Relaxed crystal structures

CaYb2O4 (Pnma), relaxed in r2SCAN:
{"group": "Pnma", "cell": {"a": 9.685, "b": 3.311, "c": 11.54}, "sites": [["Ca", "4c", 0.2458, 0.25, 0.1474], ["Yb", "4c", 0.082, 0.25, 0.3878], ["Yb", "4c", 0.0749, 0.25, 0.8886], ["O", "4c", 0.0753, 0.25, 0.5815], ["O", "4c", 0.2835, 0.25, 0.816], ["O", "4c", 0.3648, 0.25, 0.518], ["O", "4c", 0.5011, 0.25, 0.2891]]}

Ca2FeOsO6 (P21/c), relaxed in r2SCAN:
{"group": "P2_1/c", "cell": {"a": 5.365, "b": 5.522, "c": 9.345, "beta": 125}, "sites": [["Ca", "4e", 0.2366, 0.0534, 0.7494], ["Fe", "2a", 0, 0, 0], ["Os", "2d", 0.5, 0, 0.5], ["O", "4e", 0.1603, 0.2009, 0.4541], ["O", "4e", 0.256, 0.7084, 0.4527], ["O", "4e", 0.343, 0.0257, 0.2533]]}

Ca4Fe2O7 (Cmce), relaxed in r2SCAN:
{"group": "Cmce", "cell": {"a": 12.744, "b": 5.189, "c": 9.861}, "sites": [["Ca", "16g", 0.1558, 0.2283, 0.1213], ["Fe", "8f", 0, 0.2526, 0.3616], ["O", "4a", 0, 0, 0], ["O", "8f", 0, 0.0936, 0.6913], ["O", "16g", 0.1627, 0.2375, 0.3766]]}

Ca2RuO4 (Pbca), relaxed in HSE06:
{"group": "Pbca", "cell": {"a": 5.404, "b": 5.684, "c": 11.577}, "sites": [["Ca", "8c", 0.0031, 0.0637, 0.3535], ["Ru", "4a", 0, 0, 0], ["O", "8c", 0.0754, 0.0245, 0.8368], ["O", "8c", 0.1937, 0.1984, 0.5297]]}

Ca2FeReO6 (P21/c), relaxed in r2SCAN:
{"group": "P2_1/c", "cell": {"a": 5.372, "b": 5.546, "c": 9.341, "beta": 124.94}, "sites": [["Ca", "4e", 0.2363, 0.0519, 0.7489], ["Fe", "2a", 0, 0, 0], ["Re", "2d", 0.5, 0, 0.5], ["O", "4e", 0.1646, 0.1995, 0.4558], ["O", "4e", 0.2572, 0.7103, 0.4537], ["O", "4e", 0.3413, 0.0252, 0.2558]]}

Ca2GaReO6 (P21/c), relaxed in r2SCAN:
{"group": "P2_1/c", "cell": {"a": 5.365, "b": 5.496, "c": 9.273, "beta": 124.58}, "sites": [["Ca", "4e", 0.2351, 0.0479, 0.7475], ["Ga", "2a", 0, 0, 0], ["Re", "2d", 0.5, 0, 0.5], ["O", "4e", 0.1549, 0.2092, 0.4531], ["O", "4e", 0.26, 0.7089, 0.4581], ["O", "4e", 0.3342, 0.0225, 0.2514]]}
